Relaxed crystal structures

Ca47MoSn16O16 (I4/mmm), relaxed in r2SCAN:
{"group": "I4/mmm", "cell": {"a": 13.613, "c": 19.173}, "sites": [["Ca", "2a", 0, 0, 0], ["Ca", "4c", 0, 0.5, 0], ["Ca", "4d", 0, 0.5, 0.25], ["Ca", "4e", 0, 0, 0.2522], ["Ca", "8f", 0.25, 0.25, 0.25], ["Ca", "8h", 0.2474, 0.2474, 0], ["Ca", "16m", 0.1246, 0.1246, 0.1261], ["Ca", "16m", 0.1245, 0.1245, 0.3798], ["Ca", "32o", 0.1252, 0.3746, 0.3747], ["Mo", "2b", 0, 0, 0.5], ["Sn", "8i", 0.2499, 0, 0], ["Sn", "8j", 0.2517, 0.5, 0], ["Sn", "16n", 0, 0.2491, 0.251], ["O", "4e", 0, 0, 0.1262], ["O", "4e", 0, 0, 0.3825], ["O", "8g", 0, 0.5, 0.1249], ["O", "16m", 0.2496, 0.2496, 0.1246]]}

Ca47FeSn16O16 (Cm), relaxed in r2SCAN:
{"group": "Cm", "cell": {"a": 19.245, "b": 19.232, "c": 13.597, "beta": 134.94}, "sites": [["Ca", "2a", 0, 0, 0], ["Ca", "2a", 0.001, 0, 0.2507], ["Ca", "2a", 0.0024, 0, 0.7514], ["Ca", "2a", 0.2404, 0, 0.7453], ["Ca", "2a", 0.2498, 0, 0.2516], ["Ca", "2a", 0.2505, 0, 0.5025], ["Ca", "2a", 0.2533, 0, 0.0059], ["Ca", "2a", 0.4993, 0, 0.4961], ["Ca", "2a", 0.5043, 0, 0.7555], ["Ca", "2a", 0.5073, 0, 0.2456], ["Ca", "2a", 0.7352, 0, 0.2416], ["Ca", "2a", 0.7489, 0, 0.7517], ["Ca", "2a", 0.7529, 0, 0.0061], ["Ca", "2a", 0.7538, 0, 0.5082], ["Ca", "2a", 0.992, 0, 0.4907], ["Ca", "4b", 0, 0.2499, 0.2517], ["Ca", "4b", 0.0002, 0.2503, 0.502], ["Ca", "4b", 0.0014, 0.2484, 0.0036], ["Ca", "4b", 0.0017, 0.2509, 0.7533], ["Ca", "4b", 0.1204, 0.3789, 0.0025], ["Ca", "4b", 0.1223, 0.1246, 0.4995], ["Ca", "4b", 0.1252, 0.3749, 0.5004], ["Ca", "4b", 0.1262, 0.1251, 0.0016], ["Ca", "4b", 0.2505, 0.2485, 0.5023], ["Ca", "4b", 0.2502, 0.2503, 0.2513], ["Ca", "4b", 0.2496, 0.2499, 0.7524], ["Ca", "4b", 0.2501, 0.2514, 0.0024], ["Ca", "4b", 0.3739, 0.3749, 0.5002], ["Ca", "4b", 0.3752, 0.3751, 0.0016], ["Ca", "4b", 0.3765, 0.124, 0.5014], ["Ca", "4b", 0.3785, 0.1248, 0.0026], ["Fe", "2a", 0.448, 0, 0.9326], ["Sn", "4b", 0.1248, 0.1253, 0.7517], ["Sn", "4b", 0.1253, 0.3749, 0.7512], ["Sn", "4b", 0.1262, 0.1245, 0.253], ["Sn", "4b", 0.1264, 0.3725, 0.2549], ["Sn", "4b", 0.3744, 0.3747, 0.2513], ["Sn", "4b", 0.3757, 0.1247, 0.2505], ["Sn", "4b", 0.3759, 0.3741, 0.7526], ["Sn", "4b", 0.3767, 0.1205, 0.7569], ["O", "2a", 0.1225, 0, 0.4985], ["O", "2a", 0.1261, 0, 0.0017], ["O", "2a", 0.3754, 0, 0.5014], ["O", "2a", 0.3752, 0, 0.9955], ["O", "2a", 0.6262, 0, 0.501], ["O", "2a", 0.6316, 0, 0], ["O", "2a", 0.8735, 0, 0.5008], ["O", "2a", 0.8764, 0, 0.0014], ["O", "4b", 0.1247, 0.2502, 0.0019], ["O", "4b", 0.1261, 0.249, 0.503], ["O", "4b", 0.3756, 0.2487, 0.5032], ["O", "4b", 0.3756, 0.2502, 0.0016]]}

Ca47MnSn16O16 (I4/mmm), relaxed in r2SCAN:
{"group": "I4/mmm", "cell": {"a": 13.606, "c": 19.205}, "sites": [["Ca", "2a", 0, 0, 0], ["Ca", "4c", 0, 0.5, 0], ["Ca", "4d", 0, 0.5, 0.25], ["Ca", "4e", 0, 0, 0.2517], ["Ca", "8f", 0.25, 0.25, 0.25], ["Ca", "8h", 0.2478, 0.2478, 0], ["Ca", "16m", 0.1239, 0.1239, 0.3791], ["Ca", "16m", 0.1247, 0.1247, 0.1259], ["Ca", "32o", 0.1252, 0.3746, 0.3746], ["Mn", "2b", 0, 0, 0.5], ["Sn", "8i", 0.2501, 0, 0], ["Sn", "8j", 0.2521, 0.5, 0], ["Sn", "16n", 0, 0.2495, 0.2507], ["O", "4e", 0, 0, 0.1257], ["O", "4e", 0, 0, 0.379], ["O", "8g", 0, 0.5, 0.1248], ["O", "16m", 0.2497, 0.2497, 0.1247]]}

Ca47CrSn16O16 (I4/mmm), relaxed in r2SCAN:
{"group": "I4/mmm", "cell": {"a": 13.623, "c": 19.142}, "sites": [["Ca", "2a", 0, 0, 0], ["Ca", "4c", 0, 0.5, 0], ["Ca", "4d", 0, 0.5, 0.25], ["Ca", "4e", 0, 0, 0.2529], ["Ca", "8f", 0.25, 0.25, 0.25], ["Ca", "8h", 0.2465, 0.2465, 0], ["Ca", "16m", 0.1243, 0.1243, 0.3815], ["Ca", "16m", 0.1245, 0.1245, 0.1264], ["Ca", "32o", 0.1251, 0.3746, 0.3747], ["Cr", "2b", 0, 0, 0.5], ["Sn", "8i", 0.2494, 0, 0], ["Sn", "8j", 0.2484, 0.5, 0], ["Sn", "16n", 0, 0.2487, 0.2514], ["O", "4e", 0, 0, 0.1267], ["O", "4e", 0, 0, 0.3869], ["O", "8g", 0, 0.5, 0.1253], ["O", "16m", 0.2495, 0.2495, 0.1245]]}

Ca47VSn16O16 (I4/mmm), relaxed in r2SCAN:
{"group": "I4/mmm", "cell": {"a": 13.599, "c": 19.193}, "sites": [["Ca", "2a", 0, 0, 0], ["Ca", "4c", 0, 0.5, 0], ["Ca", "4d", 0, 0.5, 0.25], ["Ca", "4e", 0, 0, 0.2525], ["Ca", "8f", 0.25, 0.25, 0.25], ["Ca", "8h", 0.2476, 0.2476, 0], ["Ca", "16m", 0.1237, 0.1237, 0.3799], ["Ca", "16m", 0.1246, 0.1246, 0.1262], ["Ca", "32o", 0.1253, 0.3745, 0.3745], ["V", "2b", 0, 0, 0.5], ["Sn", "8i", 0.2502, 0, 0], ["Sn", "8j", 0.253, 0.5, 0], ["Sn", "16n", 0, 0.2494, 0.2508], ["O", "4e", 0, 0, 0.1259], ["O", "4e", 0, 0, 0.3805], ["O", "8g", 0, 0.5, 0.1246], ["O", "16m", 0.2496, 0.2496, 0.1246]]}

Ca47NiSn16O16 (Fmm2), relaxed in r2SCAN:
{"group": "Fmm2", "cell": {"a": 19.214, "b": 19.311, "c": 19.275}, "sites": [["Ca", "4a", 0, 0, 0], ["Ca", "4a", 0, 0, 0.247], ["Ca", "4a", 0, 0, 0.503], ["Ca", "8b", 0.25, 0.25, 0.2483], ["Ca", "8b", 0.25, 0.25, 0.4976], ["Ca", "8c", 0, 0.1159, 0.868], ["Ca", "8c", 0, 0.1224, 0.3736], ["Ca", "8c", 0, 0.1264, 0.1228], ["Ca", "8c", 0, 0.1342, 0.6237], ["Ca", "8c", 0, 0.2475, 0.9932], ["Ca", "8c", 0, 0.2478, 0.2519], ["Ca", "8d", 0.2488, 0, 0.2491], ["Ca", "8d", 0.2485, 0, 0.4978], ["Ca", "16e", 0.1194, 0.1183, 0.7472], ["Ca", "16e", 0.1252, 0.1242, 0.9973], ["Ca", "16e", 0.1254, 0.1247, 0.2482], ["Ca", "16e", 0.1248, 0.1269, 0.4971], ["Ca", "16e", 0.2487, 0.1251, 0.8724], ["Ca", "16e", 0.2493, 0.1263, 0.6234], ["Ni", "4a", 0, 0, 0.6624], ["Sn", "8d", 0.1246, 0, 0.3737], ["Sn", "8d", 0.126, 0, 0.1234], ["Sn", "8d", 0.1269, 0, 0.6211], ["Sn", "8d", 0.1284, 0, 0.876], ["Sn", "16e", 0.1254, 0.2499, 0.8728], ["Sn", "16e", 0.1256, 0.2486, 0.1226], ["O", "8c", 0, 0.1232, 0.2482], ["O", "8c", 0, 0.1237, 0.9976], ["O", "8c", 0, 0.1264, 0.4977], ["O", "8c", 0, 0.1361, 0.7481], ["O", "16e", 0.2493, 0.1254, 0.4982], ["O", "16e", 0.2496, 0.1242, 0.7478]]}
